Relaxed structures: P-4m2 AlInAs2(100) [zincblende (110)] on Fm-3m GeTe(100)

3 cells of AlInAs2(100) on 4 of GeTe(100), with [001] along [001]; the film is strained by +0.8% and −4.3% in the plane and +0.8% along its normal. The learned potential PET-MAD placed the film on the substrate, for up to three pairs of terminations. DFT then relaxed up to 6 Å on each side of the interface, with the rest of the substrate held and the rest of the film rigid, and the same atoms of each slab alone.

The interface (18 Al, 36 As, 32 Ge, 18 In and 32 Te atoms), relaxed in r2SCAN+rVV10:
136
Lattice="4.2036 4.2036 0 -8.4071 8.4071 0 0 0 60.48" pbc="T T F"
Te 0.001 4.084 6.841
Te -4.203 8.287 6.841
Te 0.001 8.287 6.841
Te -4.203 12.491 6.841
Ge -2.101 2.268 7.013
Ge 2.103 2.268 7.013
Ge -6.304 6.472 7.013
Ge -2.101 6.472 7.013
Ge -0.004 0.091 9.676
Ge -4.208 4.295 9.676
Ge -0.004 4.295 9.676
Ge -4.208 8.499 9.676
Te -2.101 6.205 9.795
Te 2.103 6.205 9.795
Te -6.305 10.408 9.795
Te -2.101 10.408 9.795
Te 0 0 12.818
Ge -2.102 2.102 12.818
Ge 2.102 2.102 12.818
Te -4.204 4.204 12.818
Te 0 4.204 12.818
Ge -6.305 6.305 12.818
Ge -2.102 6.305 12.818
Te -4.204 8.407 12.818
Ge 0 0 15.79
Te -2.102 2.102 15.79
Te 2.102 2.102 15.79
Ge -4.204 4.204 15.79
Ge 0 4.204 15.79
Te -6.305 6.305 15.79
Te -2.102 6.305 15.79
Ge -4.204 8.407 15.79
Te 0 0 18.762
Ge -2.102 2.102 18.762
Ge 2.102 2.102 18.762
Te -4.204 4.204 18.762
Te 0 4.204 18.762
Ge -6.305 6.305 18.762
Ge -2.102 6.305 18.762
Te -4.204 8.407 18.762
Ge 0 0 21.735
Te -2.102 2.102 21.735
Te 2.102 2.102 21.735
Ge -4.204 4.204 21.735
Ge 0 4.204 21.735
Te -6.305 6.305 21.735
Te -2.102 6.305 21.735
Ge -4.204 8.407 21.735
Ge -1.972 6.103 24.578
Ge 2.132 6.062 24.556
Te -8.382 8.401 24.593
Ge -2.2 10.326 24.58
Te 0.031 4.197 24.663
Te -4.184 8.394 24.68
Ge -6.239 10.308 24.719
Te -4.183 4.211 24.807
Te -6.257 10.458 27.468
Ge -0.03 8.291 27.573
Te -2.058 6.342 27.869
Ge 0.144 3.851 28.107
Ge -4.438 8.397 28.098
Ge -4.296 12.38 28.073
Te -2.054 2.135 28.159
Te -6.196 6.263 28.192
As -1.416 6.824 30.39
Al -4.954 11.688 30.438
As 1.013 3.692 30.529
As -4.547 9.243 30.532
Al 0.949 6.088 30.578
Al -2.154 9.186 30.599
In -2.681 5.55 32.41
In 0.011 2.575 32.62
As -2.534 2.968 32.622
As -5.261 5.703 32.633
In -5.659 8.246 32.626
As -8.232 8.408 32.569
As -1.669 6.55 34.617
As 1.135 3.762 34.655
Al 0.725 6.166 34.668
Al -2.055 8.943 34.671
As -4.458 9.358 34.657
Al -4.882 11.748 34.681
In 0.048 2.654 36.745
As -2.53 2.88 36.745
In -2.755 5.457 36.745
As -5.333 5.682 36.745
In -5.557 8.259 36.745
As -8.135 8.485 36.745
As 1.156 3.754 38.832
Al 0.749 6.151 38.833
As -1.646 6.556 38.832
Al -2.054 8.954 38.833
As -4.449 9.359 38.832
Al -4.856 11.756 38.833
In 0.048 2.654 40.919
As -2.53 2.88 40.919
In -2.755 5.457 40.919
As -5.333 5.682 40.919
In -5.557 8.259 40.919
As -8.135 8.485 40.919
As 1.156 3.754 43.006
Al 0.749 6.151 43.007
As -1.646 6.556 43.006
Al -2.054 8.954 43.007
As -4.449 9.359 43.006
Al -4.856 11.756 43.007
In 0.048 2.654 45.094
As -2.53 2.88 45.094
In -2.755 5.457 45.094
As -5.333 5.682 45.094
In -5.557 8.259 45.094
As -8.135 8.485 45.094
As 1.156 3.754 47.181
Al 0.749 6.151 47.182
As -1.646 6.556 47.181
Al -2.054 8.954 47.182
As -4.449 9.359 47.181
Al -4.856 11.756 47.182
In 0.042 2.636 49.239
In -2.76 5.438 49.239
In -5.563 8.24 49.239
As -2.547 2.849 49.284
As -5.349 5.652 49.284
As -8.151 8.454 49.284
As 1.159 3.744 51.342
As -1.643 6.547 51.342
As -4.446 9.349 51.342
Al 0.757 6.144 51.428
Al -2.045 8.947 51.428
Al -4.848 11.749 51.428
In -0.264 2.329 52.947
In -3.066 5.131 52.947
In -5.869 7.934 52.947
As -2.687 2.706 53.634
As -5.49 5.508 53.634
As -8.292 8.311 53.634

The strained slab of P-4m2 AlInAs2(100) [zincblende (110)] alone (18 Al, 36 As and 18 In atoms), relaxed in r2SCAN+rVV10:
72
Lattice="4.2036 4.2036 0 -8.4071 8.4071 0 0 0 38.4" pbc="T T F"
As 1.077 3.659 7.46
As -1.726 6.462 7.46
As -4.528 9.264 7.46
Al 0.471 5.856 8.261
Al -2.331 8.658 8.261
Al -5.134 11.46 8.261
In 0.098 2.679 9.72
In -2.705 5.481 9.72
In -5.507 8.283 9.72
As -2.486 2.897 9.926
As -5.288 5.7 9.926
As -8.091 8.502 9.926
As 1.152 3.736 11.91
As -1.65 6.538 11.91
As -4.453 9.341 11.91
Al 0.756 6.142 11.985
Al -2.046 8.945 11.985
Al -4.848 11.747 11.985
In 0.069 2.656 14.037
As -2.509 2.882 14.037
In -2.733 5.459 14.037
As -5.311 5.685 14.037
In -5.535 8.261 14.037
As -8.114 8.487 14.037
As 1.178 3.756 16.124
Al 0.77 6.154 16.125
As -1.625 6.559 16.124
Al -2.032 8.956 16.125
As -4.427 9.361 16.124
Al -4.835 11.758 16.125
In 0.069 2.656 18.212
As -2.509 2.882 18.212
In -2.733 5.459 18.212
As -5.311 5.685 18.212
In -5.535 8.261 18.212
As -8.114 8.487 18.212
As 1.178 3.756 20.299
Al 0.77 6.154 20.3
As -1.625 6.559 20.299
Al -2.032 8.956 20.3
As -4.427 9.361 20.299
Al -4.835 11.758 20.3
In 0.069 2.656 22.386
As -2.509 2.882 22.386
In -2.733 5.459 22.386
As -5.311 5.685 22.386
In -5.535 8.261 22.386
As -8.114 8.487 22.386
As 1.178 3.756 24.473
Al 0.77 6.154 24.474
As -1.625 6.559 24.473
Al -2.032 8.956 24.474
As -4.427 9.361 24.473
Al -4.835 11.758 24.474
In 0.063 2.638 26.532
In -2.739 5.44 26.532
In -5.541 8.243 26.532
As -2.525 2.852 26.576
As -5.327 5.654 26.576
As -8.13 8.456 26.576
As 1.181 3.746 28.634
As -1.622 6.549 28.634
As -4.424 9.351 28.634
Al 0.779 6.147 28.72
Al -2.024 8.949 28.72
Al -4.826 11.751 28.72
In -0.243 2.331 30.24
In -3.045 5.134 30.24
In -5.847 7.936 30.24
As -2.666 2.708 30.926
As -5.468 5.511 30.926
As -8.271 8.313 30.926

The interface (18 Al, 36 As, 32 Ge, 18 In and 32 Te atoms), relaxed in r2SCAN+rVV10:
136
Lattice="4.2036 4.2036 0 -8.4071 8.4071 0 0 0 60.48" pbc="T T F"
Te 0.001 4.084 6.743
Te -4.203 8.287 6.743
Te 0.001 8.287 6.743
Te -4.203 12.491 6.743
Ge -2.101 2.268 6.915
Ge 2.103 2.268 6.915
Ge -6.304 6.472 6.915
Ge -2.101 6.472 6.915
Ge -0.004 0.091 9.578
Ge -4.208 4.295 9.578
Ge -0.004 4.295 9.578
Ge -4.208 8.499 9.578
Te -2.101 6.205 9.697
Te 2.103 6.205 9.697
Te -6.305 10.408 9.697
Te -2.101 10.408 9.697
Te 0 0 12.72
Ge -2.102 2.102 12.72
Ge 2.102 2.102 12.72
Te -4.204 4.204 12.72
Te 0 4.204 12.72
Ge -6.305 6.305 12.72
Ge -2.102 6.305 12.72
Te -4.204 8.407 12.72
Ge 0 0 15.692
Te -2.102 2.102 15.692
Te 2.102 2.102 15.692
Ge -4.204 4.204 15.692
Ge 0 4.204 15.692
Te -6.305 6.305 15.692
Te -2.102 6.305 15.692
Ge -4.204 8.407 15.692
Te 0 0 18.665
Ge -2.102 2.102 18.665
Ge 2.102 2.102 18.665
Te -4.204 4.204 18.665
Te 0 4.204 18.665
Ge -6.305 6.305 18.665
Ge -2.102 6.305 18.665
Te -4.204 8.407 18.665
Ge 0 0 21.637
Te -2.102 2.102 21.637
Te 2.102 2.102 21.637
Ge -4.204 4.204 21.637
Ge 0 4.204 21.637
Te -6.305 6.305 21.637
Te -2.102 6.305 21.637
Ge -4.204 8.407 21.637
Ge -1.996 6.475 24.507
Te 0.045 4.178 24.633
Te -8.339 8.345 24.561
Te -4.203 8.33 24.582
Te 0.036 8.336 24.571
Ge -1.829 2.044 24.715
Ge 2.229 2.253 24.702
Ge -6.091 6.21 24.674
Te -1.929 2.035 27.407
Ge 0.134 4.496 27.429
Te -2.059 10.421 27.424
Ge -4.161 8.716 27.723
Te -6.191 10.547 27.651
Te -1.852 6.37 27.933
Ge -8.245 8.492 27.869
Ge -4.313 4.447 28.23
In -4.698 8.099 30.34
As -7.342 8.234 30.412
As -1.75 2.707 30.493
As -4.53 5.489 30.58
In -1.954 5.26 30.698
In 0.758 2.346 30.793
As -3.633 9.135 32.526
As 2.071 3.648 32.585
Al 1.702 6.069 32.638
As -0.708 6.419 32.63
Al -1.232 8.778 32.639
Al -3.965 11.54 32.555
In 0.962 2.468 34.663
As -1.611 2.712 34.743
In -1.874 5.279 34.674
As -4.457 5.502 34.695
In -4.689 8.078 34.669
As -7.268 8.286 34.659
As 2.032 3.569 36.768
Al 1.625 5.966 36.768
As -0.77 6.371 36.768
Al -1.178 8.768 36.768
As -3.572 9.174 36.768
Al -3.98 11.571 36.768
In 0.924 2.469 38.855
As -1.654 2.695 38.855
In -1.879 5.271 38.855
As -4.457 5.497 38.855
In -4.681 8.074 38.855
As -7.259 8.3 38.855
As 2.032 3.569 40.942
Al 1.625 5.966 40.943
As -0.77 6.371 40.942
Al -1.178 8.768 40.943
As -3.572 9.174 40.942
Al -3.98 11.571 40.943
In 0.924 2.469 43.029
As -1.654 2.695 43.029
In -1.879 5.271 43.029
As -4.457 5.497 43.029
In -4.681 8.074 43.029
As -7.259 8.3 43.029
As 2.032 3.569 45.117
Al 1.625 5.966 45.117
As -0.77 6.371 45.117
Al -1.178 8.768 45.117
As -3.572 9.174 45.117
Al -3.98 11.571 45.117
In 0.924 2.469 47.204
As -1.654 2.695 47.204
In -1.879 5.271 47.204
As -4.457 5.497 47.204
In -4.681 8.074 47.204
As -7.259 8.3 47.204
As 2.01 3.55 49.323
Al 1.61 5.952 49.259
As -0.792 6.352 49.323
Al -1.192 8.755 49.259
As -3.595 9.154 49.323
Al -3.995 11.557 49.259
As -1.633 2.701 51.311
As -4.436 5.503 51.311
As -7.238 8.306 51.311
In 0.956 2.486 51.514
In -1.846 5.288 51.514
In -4.649 8.091 51.514
Al 1.331 5.672 52.989
Al -1.471 8.475 52.989
Al -4.274 11.277 52.989
As 1.937 3.473 53.768
As -0.865 6.276 53.768
As -3.668 9.078 53.768

The strained slab of P-4m2 AlInAs2(100) [zincblende (110)] alone (18 Al, 36 As and 18 In atoms), relaxed in r2SCAN+rVV10:
72
Lattice="4.2036 4.2036 0 -8.4071 8.4071 0 0 0 38.4" pbc="T T F"
As -1.813 2.459 7.474
As -4.615 5.261 7.474
As -7.418 8.066 7.475
In 0.61 2.084 8.157
In -2.192 4.885 8.158
In -4.994 7.686 8.158
Al 1.632 5.898 9.681
Al -1.17 8.699 9.681
Al -3.974 11.503 9.682
As 2.033 3.498 9.764
As -0.769 6.299 9.763
As -3.571 9.103 9.764
As -1.672 2.602 11.825
As -4.474 5.405 11.825
As -7.277 8.208 11.825
In 0.917 2.39 11.868
In -1.885 5.191 11.868
In -4.688 7.994 11.868
As 2.031 3.508 13.926
Al 1.624 5.905 13.927
As -0.771 6.31 13.926
Al -1.179 8.707 13.927
As -3.574 9.113 13.926
Al -3.981 11.51 13.927
In 0.923 2.408 16.014
As -1.655 2.634 16.014
In -1.88 5.21 16.014
As -4.458 5.436 16.014
In -4.682 8.013 16.014
As -7.26 8.239 16.014
As 2.031 3.508 18.101
Al 1.624 5.905 18.102
As -0.771 6.31 18.101
Al -1.179 8.707 18.102
As -3.574 9.113 18.101
Al -3.981 11.51 18.102
In 0.923 2.408 20.188
As -1.655 2.634 20.188
In -1.88 5.21 20.188
As -4.458 5.436 20.188
In -4.682 8.013 20.188
As -7.26 8.239 20.188
As 2.031 3.508 22.275
Al 1.624 5.905 22.276
As -0.771 6.31 22.275
Al -1.179 8.707 22.276
As -3.574 9.113 22.275
Al -3.981 11.51 22.276
In 0.923 2.408 24.363
As -1.655 2.634 24.363
In -1.88 5.21 24.363
As -4.458 5.436 24.363
In -4.682 8.013 24.363
As -7.26 8.239 24.363
Al 1.609 5.891 26.417
Al -1.193 8.693 26.417
Al -3.996 11.496 26.417
As 2.009 3.489 26.482
As -0.793 6.291 26.482
As -3.596 9.093 26.482
As -1.634 2.64 28.47
As -4.437 5.442 28.47
As -7.239 8.245 28.47
In 0.955 2.425 28.673
In -1.847 5.227 28.673
In -4.65 8.03 28.673
Al 1.33 5.611 30.147
Al -1.472 8.414 30.147
Al -4.274 11.216 30.147
As 1.936 3.412 30.926
As -0.866 6.215 30.926
As -3.669 9.017 30.926
